Relaxed structures: Pm-3m CsAu(110) on I23 Bi12GeO20(110)

6 cells of CsAu(110) on 2 of Bi12GeO20(110), with [1-12] along [001]; the film is strained by −1.9% and −1.9% in the plane and +1.2% along its normal. The learned potential PET-MAD placed the film on the substrate, for up to three pairs of terminations. DFT then relaxed up to 6 Å on each side of the interface, with the rest of the substrate held and the rest of the film rigid, and the same atoms of each slab alone.

The interface (48 Au, 72 Bi, 48 Cs, 6 Ge and 120 O atoms), relaxed in r2SCAN+rVV10:
294
Lattice="5.8386 8.257 0 -11.6771 8.257 0 0 0 57.6" pbc="T T F"
Bi -4.772 3.894 6.767
Bi -7.691 12.151 6.767
O -4.179 6.088 7.07
O -7.098 14.345 7.07
O -6.547 4.739 7.372
O 2.211 4.739 7.372
O -1.004 3.807 7.464
O -3.924 12.064 7.464
O -6.65 8.01 7.604
O 2.108 8.01 7.604
Bi -2.138 5.677 7.907
Bi -5.057 13.934 7.907
Bi -8.716 8.464 7.962
Bi 0.042 8.464 7.962
O -8.189 10.465 8.117
O 0.569 10.465 8.117
O -3.513 4.147 8.551
Bi -5.798 6.446 8.593
Bi 2.959 6.446 8.593
O -6.432 12.404 8.551
Bi 0.623 3.513 8.709
O -10.964 9.146 8.726
O -2.206 9.146 8.726
Bi -2.296 11.77 8.709
Bi -2.677 2.1 9.069
Bi -5.596 10.357 9.069
O 0.503 5.673 9.236
O -2.417 13.93 9.236
O -2.38 6.574 9.992
O -5.299 14.831 9.992
Ge -11.633 8.309 10.093
O -8.313 8.289 10.064
O -4.635 8.327 10.128
Ge -2.875 8.309 10.093
O 0.444 8.289 10.064
O 4.123 8.327 10.128
O -1.134 3.202 10.161
O -4.053 11.459 10.161
O -6.586 10.636 10.938
O 2.172 10.636 10.938
Bi -8.677 6.318 11.159
Bi 0.081 6.318 11.159
Bi -8.703 10.12 11.244
Bi 0.055 10.12 11.244
Bi -3.873 4.929 11.48
Bi -6.792 13.186 11.48
O -11.044 9.001 11.603
O -2.286 9.001 11.603
O -6.584 6.314 11.765
O 2.174 6.314 11.765
O 0.747 4.045 11.991
O -2.173 12.302 11.991
Bi -0.931 2.827 12.289
Bi -3.85 11.084 12.289
Bi -5.719 8.068 12.504
Bi 3.039 8.068 12.504
O -2.151 4.652 12.646
O -5.07 12.909 12.646
O -8.164 8.835 12.82
O 0.594 8.834 12.82
O -5.07 3.736 12.873
O -4.062 6.641 12.911
O 4.696 6.641 12.911
O -7.99 11.992 12.873
Bi -2.164 7.536 13.648
Bi -5.083 15.793 13.648
Bi 1.988 4.601 13.725
Bi -0.931 12.858 13.725
O -0.627 0.593 14.501
O 1.776 2.512 14.463
O -3.546 8.85 14.501
O -1.143 10.769 14.463
O -6.465 7.633 14.554
O 2.293 7.633 14.554
O -0.735 3.651 14.727
O -3.655 11.908 14.727
Bi -8.002 9.683 14.87
Bi 0.756 9.683 14.87
Bi -2.863 4.193 15.085
Bi -5.782 12.45 15.085
O -2.325 6.185 15.408
O -5.245 14.442 15.408
O -9.384 8.287 15.581
O -0.627 8.287 15.581
O -5.248 4.964 15.815
O 3.51 4.964 15.815
Bi 0.119 2.151 15.903
Bi -2.8 10.408 15.903
Bi -5.083 7.552 16.118
Bi 3.675 7.552 16.118
Bi -8.639 6.295 16.229
Bi 0.119 6.295 16.229
O -5.245 9.751 16.408
O 3.513 9.751 16.408
Ge -5.839 4.128 17.262
O -2.41 4.128 17.262
O 1.147 4.128 17.262
Ge 2.919 4.129 17.262
O -6.981 7.361 17.262
O 1.776 7.361 17.262
O -8.167 10.715 17.262
O 0.591 10.715 17.262
O -5.329 12.385 17.262
O -1.772 12.385 17.262
O -0.735 6.563 18.116
O -3.655 14.82 18.116
Bi -2.863 2.211 18.295
Bi -5.782 10.468 18.295
Bi -2.863 5.982 18.407
Bi -5.782 14.239 18.407
Bi -9.689 9.086 18.622
Bi -0.931 9.086 18.622
O -5.248 4.964 18.709
O 3.51 4.964 18.709
O -0.735 2.172 18.943
O -3.655 10.429 18.943
O -5.07 8.126 19.116
O 3.687 8.126 19.116
Bi -6.77 6.955 19.439
Bi 1.988 6.955 19.439
Bi 0.119 3.94 19.655
Bi -2.8 12.197 19.655
O -7.99 8.781 19.797
O 0.768 8.781 19.797
O -2.325 4.706 19.971
O -10.909 7.864 20.023
O -2.151 7.864 20.023
O -5.245 12.963 19.971
O 1.776 2.512 20.062
O -1.143 10.769 20.062
Bi -8.002 11.665 20.799
Bi 0.756 11.665 20.799
Bi -3.85 8.729 20.876
Bi 4.907 8.729 20.876
O -4.062 6.641 21.613
O 4.696 6.641 21.613
O -0.627 3.505 21.704
O -6.465 4.722 21.652
O 2.293 4.722 21.652
O -3.546 11.762 21.704
O -6.574 7.78 21.878
O 2.184 7.78 21.878
Bi -2.164 5.554 22.02
Bi -5.083 13.811 22.02
Bi -8.701 8.321 22.236
Bi 0.056 8.321 22.236
O -8.153 10.318 22.535
O 0.605 10.313 22.543
O -3.531 4.144 22.736
O -6.469 12.418 22.738
O -2.377 9.105 22.934
O 0.488 0.769 22.989
Bi -5.733 6.245 23.038
Bi 3.018 6.252 23.04
Bi 0.765 3.43 23.262
Bi -2.164 11.691 23.266
Bi -2.828 2.176 23.418
Bi -5.736 10.461 23.398
O -2.317 13.894 23.529
O 0.601 5.618 23.584
O -1.126 3.235 24.401
O -2.302 6.631 24.401
O -8.317 8.299 24.357
O 0.461 8.294 24.378
O -4.065 11.56 24.407
Ge -11.654 8.254 24.508
Ge -2.813 8.312 24.45
O -5.35 14.808 24.503
O -4.602 8.356 24.575
O 4.077 8.322 24.675
O -6.471 10.554 25.344
Bi -8.602 6.401 25.44
O 2.295 10.607 25.363
Bi 0.058 6.398 25.478
Bi 0.122 10.058 25.622
O -6.433 6.453 25.702
Bi -8.621 10.03 25.699
O -10.979 9.176 25.845
O -2.171 9.243 25.784
O 2.203 6.362 25.911
Bi -6.771 13.279 25.926
Bi -3.768 5.068 25.964
O 0.738 4.037 26.271
O -2.142 12.341 26.387
Bi -0.951 2.799 26.493
Bi -3.871 11.199 26.549
Bi -5.531 8.104 26.571
Bi 3.109 8.008 26.742
O -2.016 4.598 27.015
O -5.019 12.934 27.007
O -8.036 8.612 27.066
O 0.639 8.746 27.107
O 4.673 6.64 27.237
O -3.936 6.799 27.179
O -5.008 4.037 27.507
O -8.082 11.981 27.505
Bi 1.77 4.561 28.12
Bi -6.761 5.005 28.123
Cs -10.419 7.633 28.317
Cs -1.818 8.422 28.569
Cs 1.483 10.228 29.339
Au 0.31 2.585 29.545
Cs -7.442 9.653 29.612
Cs -2.765 5.191 29.655
Cs -6.42 13.166 29.655
Au 2.667 7.026 29.783
Au -3.896 10.846 29.751
Au -1.357 11.842 30.406
Au -6.177 6.435 30.502
Au 4.539 8.91 30.471
Au -1.583 2.882 32.239
Au -1.474 9.991 32.273
Au 4.451 6.835 32.441
Cs 1.262 4.946 32.496
Au -1.602 7.235 32.592
Cs -4.712 8.958 32.686
Cs -4.156 12.938 32.745
Au -7.531 7.015 32.824
Cs -10.318 9.125 32.809
Au -7.4 11.359 32.761
Cs 1.685 8.85 32.877
Cs -4.585 4.771 32.971
Au 1.405 2.814 35.742
Cs -1.514 4.879 35.742
Au -4.433 6.943 35.742
Au 1.405 6.943 35.742
Cs -7.352 9.007 35.742
Cs -1.514 9.007 35.742
Cs 4.325 9.007 35.742
Au -4.433 11.071 35.742
Au 1.405 11.071 35.742
Cs -7.353 13.135 35.742
Cs -1.514 13.135 35.742
Au -4.433 15.2 35.742
Au -1.514 2.814 38.756
Cs -4.433 4.879 38.756
Cs 1.405 4.879 38.756
Au -7.352 6.943 38.756
Au -1.514 6.943 38.756
Au 4.325 6.943 38.756
Cs -10.272 9.007 38.756
Cs -4.433 9.007 38.756
Cs 1.405 9.007 38.756
Au -7.353 11.071 38.756
Au -1.514 11.071 38.756
Cs -4.433 13.135 38.756
Au 1.405 2.814 41.769
Cs -1.514 4.879 41.769
Au -4.433 6.943 41.769
Au 1.405 6.943 41.769
Cs -7.352 9.007 41.769
Cs -1.514 9.007 41.769
Cs 4.325 9.007 41.769
Au -4.433 11.071 41.769
Au 1.405 11.071 41.769
Cs -7.353 13.135 41.769
Cs -1.514 13.135 41.769
Au -4.433 15.2 41.769
Au -1.514 2.814 44.783
Cs -4.433 4.879 44.783
Cs 1.405 4.879 44.783
Au -7.352 6.943 44.783
Au -1.514 6.943 44.783
Au 4.325 6.943 44.783
Cs -10.272 9.007 44.783
Cs -4.433 9.007 44.783
Cs 1.405 9.007 44.783
Au -7.353 11.071 44.783
Au -1.514 11.071 44.783
Cs -4.433 13.135 44.783
Cs -1.515 4.877 47.744
Cs -7.354 9.006 47.744
Cs -1.515 9.006 47.744
Cs 4.323 9.006 47.744
Cs -7.354 13.134 47.744
Cs -1.515 13.134 47.744
Au 1.413 2.817 47.828
Au -4.426 6.946 47.828
Au 1.413 6.946 47.828
Au -4.426 11.074 47.828
Au 1.413 11.074 47.828
Au -4.426 15.203 47.828
Au -1.523 2.815 50.637
Au -7.362 6.943 50.637
Au -1.523 6.943 50.637
Au 4.315 6.943 50.637
Au -7.362 11.072 50.637
Au -1.523 11.072 50.637
Cs -4.438 4.874 50.846
Cs 1.4 4.874 50.846
Cs -10.277 9.002 50.846
Cs -4.438 9.002 50.846
Cs 1.4 9.002 50.846
Cs -4.438 13.131 50.846

The strained slab of Pm-3m CsAu(110) alone (48 Au and 48 Cs atoms), relaxed in r2SCAN+rVV10:
96
Lattice="5.8386 8.257 0 -11.6771 8.257 0 0 0 34.56" pbc="T T F"
Cs -1.514 4.919 6.694
Cs -7.352 9.049 6.71
Cs -1.507 9.046 6.718
Cs 4.331 9.046 6.715
Cs -7.343 13.175 6.703
Cs -1.505 13.176 6.701
Au 1.405 2.862 6.897
Au -4.433 6.988 6.898
Au 1.408 6.981 6.898
Au -4.429 11.11 6.899
Au 1.408 11.112 6.905
Au -4.43 15.24 6.902
Au -1.506 2.86 9.714
Au -7.341 6.987 9.714
Au -1.509 6.981 9.718
Au 4.342 6.983 9.718
Au -7.341 11.119 9.717
Au -1.497 11.112 9.716
Cs -4.424 4.92 9.814
Cs 1.416 4.924 9.808
Cs 1.418 9.038 9.805
Cs -10.259 9.053 9.806
Cs -4.42 9.053 9.811
Cs -4.418 13.175 9.809
Au 1.413 2.858 12.763
Cs -1.506 4.922 12.763
Au -4.426 6.986 12.763
Au 1.413 6.986 12.763
Cs -7.345 9.051 12.763
Cs -1.506 9.051 12.763
Cs 4.332 9.051 12.763
Au -4.426 11.115 12.763
Au 1.413 11.115 12.763
Cs -7.345 13.179 12.763
Cs -1.506 13.179 12.763
Au -4.426 15.243 12.763
Au -1.506 2.858 15.776
Cs -4.426 4.922 15.776
Cs 1.413 4.922 15.776
Au -7.345 6.987 15.776
Au -1.506 6.986 15.776
Au 4.332 6.986 15.776
Cs -10.264 9.051 15.776
Cs -4.426 9.051 15.776
Cs 1.413 9.051 15.776
Au -7.345 11.115 15.776
Au -1.506 11.115 15.776
Cs -4.426 13.179 15.776
Au 1.413 2.858 18.79
Cs -1.506 4.922 18.79
Au -4.426 6.986 18.79
Au 1.413 6.986 18.79
Cs -7.345 9.051 18.79
Cs -1.506 9.051 18.79
Cs 4.332 9.051 18.79
Au -4.426 11.115 18.79
Au 1.413 11.115 18.79
Cs -7.345 13.179 18.79
Cs -1.506 13.179 18.79
Au -4.426 15.243 18.79
Au -1.506 2.858 21.803
Cs -4.426 4.922 21.803
Cs 1.413 4.922 21.803
Au -7.345 6.987 21.803
Au -1.506 6.986 21.803
Au 4.332 6.986 21.803
Cs -10.264 9.051 21.803
Cs -4.426 9.051 21.803
Cs 1.413 9.051 21.803
Au -7.345 11.115 21.803
Au -1.506 11.115 21.803
Cs -4.426 13.179 21.803
Au 1.421 2.861 24.848
Cs -1.508 4.921 24.764
Au -4.418 6.989 24.848
Au 1.421 6.989 24.848
Cs -7.346 9.05 24.764
Cs -1.508 9.05 24.764
Cs 4.331 9.05 24.764
Au -4.418 11.118 24.848
Au 1.421 11.118 24.848
Cs -7.346 13.178 24.764
Cs -1.508 13.178 24.764
Au -4.418 15.246 24.848
Au -1.516 2.859 27.658
Au -7.354 6.987 27.658
Au -1.516 6.987 27.658
Au 4.323 6.987 27.658
Au -7.354 11.116 27.658
Au -1.516 11.116 27.658
Cs -4.431 4.917 27.866
Cs 1.408 4.917 27.866
Cs -10.269 9.046 27.866
Cs -4.431 9.046 27.866
Cs 1.408 9.046 27.866
Cs -4.431 13.174 27.866
